Relaxed structures: P-3m1 CaMg2Bi2(10-11) on I-42d AgInTe2(001)

3 cells of CaMg2Bi2(10-11) on 3 of AgInTe2(001), with [2-1-1-3] along [110]; the film is strained by +4.3% and −1.6% in the plane and −0.4% along its normal. The learned potential PET-MAD placed the film on the substrate, for up to three pairs of terminations. DFT then relaxed up to 6 Å on each side of the interface, with the rest of the substrate held and the rest of the film rigid, and the same atoms of each slab alone.

The interface (21 Ag, 42 Bi, 21 Ca, 21 In, 42 Mg and 42 Te atoms), relaxed in r2SCAN+rVV10:
189
Lattice="6.4964 6.4964 0 -12.9928 6.4964 0 0 0 60.48" pbc="T T F"
Te -8.398 5.431 6.776
Te -1.902 5.431 6.776
Te 4.595 5.431 6.776
Ag -2.347 3.596 8.64
Ag -8.843 10.092 8.64
Ag -2.347 10.092 8.64
In -7.005 6.089 8.938
In -0.509 6.089 8.938
In 5.988 6.089 8.938
Te -4.85 4.731 10.081
Te 1.646 4.731 10.081
Te -4.85 11.228 10.081
Te -1.735 1.645 10.399
Te -8.231 8.142 10.399
Te -1.735 8.142 10.399
Ag -9.93 6.338 11.838
Ag -3.434 6.338 11.838
Ag 3.062 6.338 11.838
In -6.45 3.262 11.869
In 0.046 3.262 11.869
In -6.45 9.759 11.869
Te -8.12 4.9 13.434
Te -1.624 4.9 13.434
Te 4.872 4.9 13.434
Te -11.369 8.093 13.434
Te -4.872 8.093 13.434
Te 1.624 8.093 13.434
Ag 0 0 15.02
In -3.248 3.248 15.02
In 3.248 3.248 15.02
Ag -6.496 6.496 15.02
Ag 0 6.496 15.02
In -3.248 9.745 15.02
Te -1.596 1.624 16.606
Te -4.9 4.872 16.606
Te 1.596 4.872 16.606
Te -8.093 8.12 16.606
Te -1.596 8.12 16.606
Te -4.9 11.369 16.606
Ag -6.496 3.248 18.193
Ag 0 3.248 18.193
In -9.745 6.496 18.193
In -3.248 6.496 18.193
In 3.248 6.496 18.193
Ag -6.496 9.745 18.193
Te 1.624 1.652 19.779
Te -8.12 4.845 19.779
Te -1.624 4.845 19.779
Te -4.872 8.148 19.779
Te 1.624 8.148 19.779
Te -8.12 11.341 19.779
In 0 0 21.365
Ag -3.248 3.248 21.365
Ag 3.248 3.248 21.365
In -6.496 6.496 21.365
In 0 6.496 21.365
Ag -3.248 9.745 21.365
Te -1.652 1.624 22.952
Te -4.845 4.872 22.952
Te 1.652 4.872 22.952
Te -8.148 8.12 22.952
Te -1.652 8.12 22.952
Te -4.845 11.369 22.952
Ag -3.143 6.428 24.518
In 0.157 9.581 24.486
In -6.527 9.766 24.509
In -0.085 3.361 24.624
Ag 3.345 6.411 24.557
Ag -10.226 6.85 24.589
Te -8.119 5.025 25.435
Te 1.649 7.954 26.127
Te -4.821 8.074 26.067
Te -1.977 4.625 26.262
Te -8.011 11.343 26.29
Te 1.742 2.093 26.497
In -3.578 10.361 26.974
Ag -5.66 12.521 27.014
Ag 0.106 6.021 27.191
Ag -6.86 6.568 27.366
In -8.337 8.798 27.781
In -3.138 2.556 28.264
Te -5.8 4.49 28.806
Te -10.305 5.504 29.117
Te 1.607 5.225 29.392
Mg 1.663 2.428 29.559
Mg -3.448 5.124 30.18
Mg -6.825 7.093 30.169
Bi -8.466 9.711 30.811
Bi -0.73 5.918 31.017
Bi -4.094 7.801 31.107
Ca -0.817 9.124 31.07
Ca 3.659 6.595 31.304
Ca -5.328 10.795 31.495
Bi 0.217 1.033 31.613
Bi -4.208 2.899 31.985
Bi -8.405 5.373 32.003
Mg -1.351 3.361 32.455
Mg -9.972 7.734 32.476
Mg -5.474 5.514 32.565
Mg 0.226 6.057 33.882
Mg -8.399 10.304 33.883
Mg -4.019 8.215 33.973
Bi 3.13 6.244 34.597
Bi -1.16 8.476 34.686
Bi -5.548 10.616 34.706
Ca -0.007 0.726 34.938
Ca -4.362 2.853 35.135
Ca -8.69 5.032 35.122
Bi -1.054 3.775 35.377
Bi -5.385 5.94 35.377
Bi -9.716 8.106 35.377
Mg 1.819 4.021 36.098
Mg -2.512 6.186 36.098
Mg -6.843 8.351 36.098
Mg 3.393 6.65 37.581
Mg -0.938 8.816 37.581
Mg -5.269 10.981 37.581
Bi -0.229 0.397 38.302
Bi -4.56 2.562 38.302
Bi -8.891 4.728 38.302
Ca -1.239 3.472 38.637
Ca -5.57 5.637 38.637
Ca -9.901 7.803 38.637
Bi 2.078 4.383 38.974
Bi -2.253 6.549 38.974
Bi -6.584 8.714 38.974
Mg 0.62 6.794 39.695
Mg -3.711 8.96 39.695
Mg -8.042 11.125 39.695
Mg 0.028 0.762 41.179
Mg -4.303 2.928 41.179
Mg -8.633 5.093 41.179
Bi -1.428 3.171 41.899
Bi -5.759 5.336 41.899
Bi -10.09 7.502 41.899
Ca 1.893 4.08 42.235
Ca -2.439 6.245 42.235
Ca -6.769 8.411 42.235
Bi 0.879 7.157 42.572
Bi -3.452 9.322 42.572
Bi -7.783 11.488 42.572
Mg 3.751 7.402 43.292
Mg -0.58 9.568 43.292
Mg -4.91 11.733 43.292
Mg -1.171 3.536 44.776
Mg -5.502 5.701 44.776
Mg -9.833 7.867 44.776
Bi 1.703 3.779 45.496
Bi -2.627 5.944 45.496
Bi -6.958 8.11 45.496
Ca 0.693 6.853 45.832
Ca -3.638 9.019 45.832
Ca -7.969 11.184 45.832
Bi -2.486 1.269 46.169
Bi -6.817 3.434 46.169
Bi -11.148 5.6 46.169
Mg 0.387 1.514 46.89
Mg -3.944 3.68 46.89
Mg -8.275 5.845 46.89
Mg 1.961 4.144 48.373
Mg -2.37 6.309 48.373
Mg -6.701 8.475 48.373
Bi 0.504 6.552 49.094
Bi -3.827 8.718 49.094
Bi -8.158 10.883 49.094
Ca 3.797 7.437 49.501
Ca -0.534 9.602 49.501
Ca -4.865 11.768 49.501
Bi 0.653 1.887 49.75
Bi -3.678 4.052 49.75
Bi -8.009 6.218 49.75
Mg -0.793 4.306 50.552
Mg -5.124 6.472 50.552
Mg -9.455 8.637 50.552
Mg 0.754 6.95 51.974
Mg -3.577 9.115 51.974
Mg -7.908 11.281 51.974
Bi 3.601 7.141 52.825
Bi -0.729 9.307 52.825
Bi -5.06 11.472 52.825
Ca 0.403 1.499 52.903
Ca -3.928 3.664 52.903
Ca -8.259 5.83 52.903
Bi -0.569 4.555 53.471
Bi -4.9 6.721 53.471
Bi -9.231 8.886 53.471
Mg 2.287 4.792 53.7
Mg -2.044 6.957 53.7
Mg -6.375 9.123 53.7

The strained slab of P-3m1 CaMg2Bi2(10-11) alone (42 Bi, 21 Ca and 42 Mg atoms), relaxed in r2SCAN+rVV10:
105
Lattice="6.4964 6.4964 0 -12.9928 6.4964 0 0 0 36" pbc="T T F"
Mg 1.52 3.334 6.534
Mg -2.811 5.502 6.537
Mg -7.143 7.666 6.536
Bi 0.058 5.748 6.777
Bi -4.273 7.914 6.776
Bi -8.603 10.079 6.776
Bi 0.197 0.97 7.387
Bi -4.132 3.137 7.388
Bi -8.464 5.302 7.388
Ca 3.416 6.621 7.362
Ca -0.91 8.789 7.362
Ca -5.243 10.953 7.362
Mg -1.277 3.335 8.28
Mg -5.61 5.502 8.28
Mg -9.942 7.667 8.281
Mg 0.278 6.002 9.71
Mg -4.053 8.167 9.71
Mg -8.384 10.332 9.709
Bi 3.163 6.258 10.493
Bi -1.168 8.423 10.493
Bi -5.499 10.589 10.493
Ca 0.022 0.691 10.757
Ca -4.307 2.857 10.757
Ca -8.639 5.022 10.757
Bi -1.021 3.741 11.149
Bi -5.352 5.907 11.149
Bi -9.683 8.072 11.149
Mg 1.851 3.987 11.87
Mg -2.48 6.153 11.87
Mg -6.811 8.318 11.87
Mg 3.425 6.617 13.353
Mg -0.906 8.782 13.353
Mg -5.236 10.948 13.353
Bi -0.197 0.363 14.074
Bi -4.528 2.529 14.074
Bi -8.858 4.694 14.074
Ca -1.207 3.438 14.409
Ca -5.538 5.604 14.409
Ca -9.869 7.769 14.409
Bi 2.11 4.35 14.746
Bi -2.221 6.515 14.746
Bi -6.551 8.681 14.746
Mg 0.652 6.761 15.467
Mg -3.679 8.926 15.467
Mg -8.01 11.092 15.467
Mg 0.061 0.729 16.951
Mg -4.27 2.894 16.951
Mg -8.601 5.06 16.951
Bi -1.396 3.137 17.671
Bi -5.727 5.303 17.671
Bi -10.058 7.468 17.671
Ca 1.925 4.046 18.007
Ca -2.406 6.212 18.007
Ca -6.737 8.377 18.007
Bi 0.911 7.123 18.344
Bi -3.42 9.289 18.344
Bi -7.751 11.454 18.344
Mg 3.784 7.369 19.064
Mg -0.547 9.534 19.064
Mg -4.878 11.7 19.064
Mg -1.138 3.502 20.548
Mg -5.469 5.668 20.548
Mg -9.8 7.833 20.548
Bi 1.736 3.745 21.268
Bi -2.595 5.911 21.268
Bi -6.926 8.076 21.268
Ca 0.726 6.82 21.604
Ca -3.605 8.985 21.604
Ca -7.936 11.151 21.604
Bi -2.454 1.235 21.941
Bi -6.785 3.401 21.941
Bi -11.115 5.566 21.941
Mg 0.419 1.481 22.662
Mg -3.912 3.646 22.662
Mg -8.243 5.812 22.662
Mg 1.993 4.111 24.145
Mg -2.338 6.276 24.145
Mg -6.669 8.441 24.145
Bi 0.537 6.519 24.866
Bi -3.794 8.684 24.866
Bi -8.125 10.85 24.866
Ca 3.829 7.403 25.272
Ca -0.502 9.569 25.272
Ca -4.833 11.734 25.272
Bi 0.685 1.853 25.522
Bi -3.645 4.019 25.522
Bi -7.976 6.184 25.522
Mg -0.761 4.273 26.324
Mg -5.092 6.438 26.324
Mg -9.422 8.604 26.324
Mg 0.786 6.916 27.746
Mg -3.545 9.082 27.746
Mg -7.875 11.247 27.746
Bi 3.634 7.108 28.597
Bi -0.697 9.273 28.597
Bi -5.028 11.439 28.597
Ca 0.435 1.465 28.675
Ca -3.896 3.631 28.675
Ca -8.226 5.796 28.675
Bi -0.537 4.522 29.243
Bi -4.868 6.687 29.243
Bi -9.199 8.853 29.243
Mg 2.32 4.758 29.473
Mg -2.011 6.924 29.473
Mg -6.342 9.089 29.473
